Relaxed structures: Mo(110) on Ta2O5(111) (B-type pentoxide structure)

The metal film is strained to fit the substrate, and the learned potential PET-MAD placed it. DFT then relaxed the substrate's upper half and the film's two nearest planes, with the rest of the film rigid.

The substrate's slab alone (60 O and 24 Ta atoms), relaxed in r2SCAN+rVV10:
84
Lattice="6.8346 0 0 -0.9056 14.6507 0 0 0 28.6791" pbc="T T F"
O 2.643 1.044 5.5
O 2.19 8.37 5.5
O 0.061 6.979 5.936
O -0.392 14.304 5.936
O 2.413 4.797 5.952
O 1.961 12.122 5.952
O 0.587 2.85 6.247
O 0.134 10.175 6.247
Ta 2.49 2.67 6.421
O 4.475 2.781 6.409
Ta 2.071 6.576 6.381
Ta 2.038 9.995 6.421
O 4.022 10.106 6.409
Ta 1.618 13.901 6.381
O 3.934 6.971 7.013
O 3.481 14.296 7.013
O 5.806 4.953 7.202
O 5.353 12.278 7.202
Ta 5.79 6.835 7.433
Ta 5.337 14.161 7.433
Ta 5.96 3.128 7.468
Ta 5.508 10.454 7.468
O 1.188 6.394 7.989
O 0.735 13.72 7.989
O 2.382 2.05 8.139
O 1.929 9.376 8.139
O 6.637 1.28 8.318
O 6.184 8.605 8.318
O 0.588 3.772 9.036
O 0.135 11.097 9.036
O 4.845 3.111 9.109
O 4.392 10.436 9.109
O 5.779 6.126 9.491
O 5.326 13.452 9.491
Ta 1.219 1.891 9.84
O 2.915 5.445 9.83
Ta 1.007 5.528 9.813
Ta 0.767 9.217 9.84
O 2.462 12.77 9.83
Ta 0.554 12.854 9.813
O 1.555 0.135 10.263
O 1.102 7.46 10.263
O 4.431 0.711 10.404
O 3.978 8.037 10.404
O 2.631 2.698 10.836
Ta 4.566 2.665 10.826
Ta 4.35 6.28 10.81
O 2.178 10.023 10.836
Ta 4.112 9.99 10.826
Ta 3.898 13.605 10.81
O 6.557 2.118 11.063
O 6.104 9.444 11.063
O 0.639 5.05 11.563
O 0.186 12.376 11.563
O 4.915 4.396 11.655
O 4.46 11.722 11.656
O 5.677 6.856 12.307
O 5.225 14.182 12.307
O 3.09 6.141 12.487
O 2.637 13.47 12.49
O 4.502 1.79 12.822
O 4.049 9.113 12.819
O 1.654 1.268 13.113
O 1.201 8.586 13.114
Ta 6.525 1.281 13.229
Ta 6.376 5.016 13.223
Ta 6.072 8.606 13.228
Ta 5.924 12.341 13.223
O 6.573 3.216 13.562
O 6.122 10.541 13.561
Ta 3.126 1.74 14.07
Ta 2.672 9.06 14.069
Ta 2.981 5.637 14.208
Ta 2.528 12.966 14.209
O 1 5.572 14.254
O 0.547 12.898 14.255
O 4.851 5.321 14.393
O 4.397 12.646 14.394
O 2.881 3.525 14.562
O 2.427 10.847 14.555
O 6.244 0.808 14.873
O 5.787 8.137 14.872
O 3.371 0.103 15.033
O 2.919 7.421 15.032

The substrate's slab alone (60 O and 24 Ta atoms), relaxed in r2SCAN+rVV10:
84
Lattice="6.8346 0 0 -0.9056 14.6507 0 0 0 28.6791" pbc="T T F"
O 2.643 1.044 5.5
O 2.19 8.37 5.5
O 0.061 6.979 5.936
O -0.392 14.304 5.936
O 2.413 4.797 5.952
O 1.961 12.122 5.952
O 0.587 2.85 6.247
O 0.134 10.175 6.247
Ta 2.49 2.67 6.421
O 4.475 2.781 6.409
Ta 2.071 6.576 6.381
Ta 2.038 9.995 6.421
O 4.022 10.106 6.409
Ta 1.618 13.901 6.381
O 3.934 6.971 7.013
O 3.481 14.296 7.013
O 5.806 4.953 7.202
O 5.353 12.278 7.202
Ta 5.79 6.835 7.433
Ta 5.337 14.161 7.433
Ta 5.96 3.128 7.468
Ta 5.508 10.454 7.468
O 1.188 6.394 7.989
O 0.735 13.72 7.989
O 2.382 2.05 8.139
O 1.929 9.376 8.139
O 6.637 1.28 8.318
O 6.184 8.605 8.318
O 0.588 3.772 9.036
O 0.135 11.097 9.036
O 4.845 3.111 9.109
O 4.392 10.436 9.109
O 5.779 6.126 9.491
O 5.326 13.452 9.491
Ta 1.219 1.891 9.84
O 2.915 5.445 9.83
Ta 1.007 5.528 9.813
Ta 0.767 9.217 9.84
O 2.462 12.77 9.83
Ta 0.554 12.854 9.813
O 1.555 0.135 10.263
O 1.102 7.46 10.263
O 4.431 0.711 10.404
O 3.978 8.037 10.404
O 2.602 2.733 10.811
Ta 4.529 2.683 10.839
Ta 4.335 6.288 10.827
Ta 4.076 10.008 10.839
O 2.149 10.059 10.811
Ta 3.883 13.613 10.827
O 6.577 2.06 11.168
O 6.124 9.385 11.168
O 4.949 4.407 11.632
O 0.685 5.067 11.561
O 4.496 11.733 11.632
O 0.232 12.392 11.561
O 5.734 6.898 12.345
O 5.281 14.223 12.345
O 3.158 6.123 12.532
O 2.706 13.448 12.532
O 4.341 1.796 12.663
O 3.889 9.121 12.663
Ta 6.573 1.354 13.222
Ta 6.421 5.06 13.211
Ta 6.12 8.679 13.222
Ta 5.968 12.386 13.211
O 6.568 3.235 13.466
O 6.115 10.56 13.466
O 1.595 1.213 13.639
O 1.142 8.538 13.639
Ta 3.052 5.515 14.249
Ta 2.599 12.84 14.249
Ta 3.457 1.607 14.268
O 1.064 5.409 14.27
Ta 3.004 8.933 14.268
O 0.611 12.735 14.27
O 4.954 5.336 14.426
O 4.501 12.661 14.426
O 5.471 1.205 14.716
O 3.12 3.386 14.707
O 5.019 8.53 14.716
O 2.668 10.711 14.707
O 2.893 7.147 15.16
O 2.441 14.473 15.16

The strained film alone (56 Mo atoms), relaxed in r2SCAN+rVV10:
56
Lattice="6.8346 0 0 -0.9056 14.6507 0 0 0 28.6791" pbc="T T F"
Mo 2.628 0.293 17.403
Mo 0.122 1.34 17.403
Mo 4.451 2.386 17.403
Mo 1.945 3.433 17.403
Mo 6.274 4.479 17.403
Mo 3.769 5.526 17.403
Mo 1.263 6.572 17.403
Mo 5.592 7.619 17.403
Mo 3.087 8.665 17.403
Mo 0.581 9.712 17.403
Mo 4.91 10.758 17.403
Mo 2.404 11.805 17.403
Mo -0.101 12.851 17.403
Mo 4.228 13.898 17.403
Mo 4.792 0.812 19.513
Mo 2.286 1.859 19.513
Mo 6.615 2.905 19.513
Mo 4.11 3.952 19.513
Mo 1.604 4.998 19.513
Mo 5.933 6.045 19.513
Mo 3.427 7.091 19.513
Mo 0.922 8.138 19.513
Mo 5.251 9.184 19.513
Mo 2.745 10.231 19.513
Mo 0.24 11.277 19.513
Mo 4.569 12.324 19.513
Mo 2.063 13.37 19.513
Mo -0.443 14.417 19.513
Mo 2.627 0.29 21.742
Mo 0.121 1.336 21.742
Mo 4.45 2.383 21.742
Mo 1.945 3.429 21.742
Mo 6.274 4.476 21.742
Mo 3.768 5.522 21.742
Mo 1.262 6.569 21.742
Mo 5.591 7.615 21.742
Mo 3.086 8.662 21.742
Mo 0.58 9.708 21.742
Mo 4.909 10.755 21.742
Mo 2.404 11.801 21.742
Mo -0.102 12.848 21.742
Mo 4.227 13.894 21.742
Mo 4.791 0.813 23.965
Mo 2.286 1.86 23.965
Mo 6.615 2.906 23.965
Mo 4.109 3.953 23.965
Mo 1.603 4.999 23.965
Mo 5.933 6.046 23.965
Mo 3.427 7.092 23.965
Mo 0.921 8.139 23.965
Mo 5.25 9.185 23.965
Mo 2.745 10.231 23.965
Mo 0.239 11.278 23.965
Mo 4.568 12.324 23.965
Mo 2.062 13.371 23.965
Mo -0.443 14.417 23.965
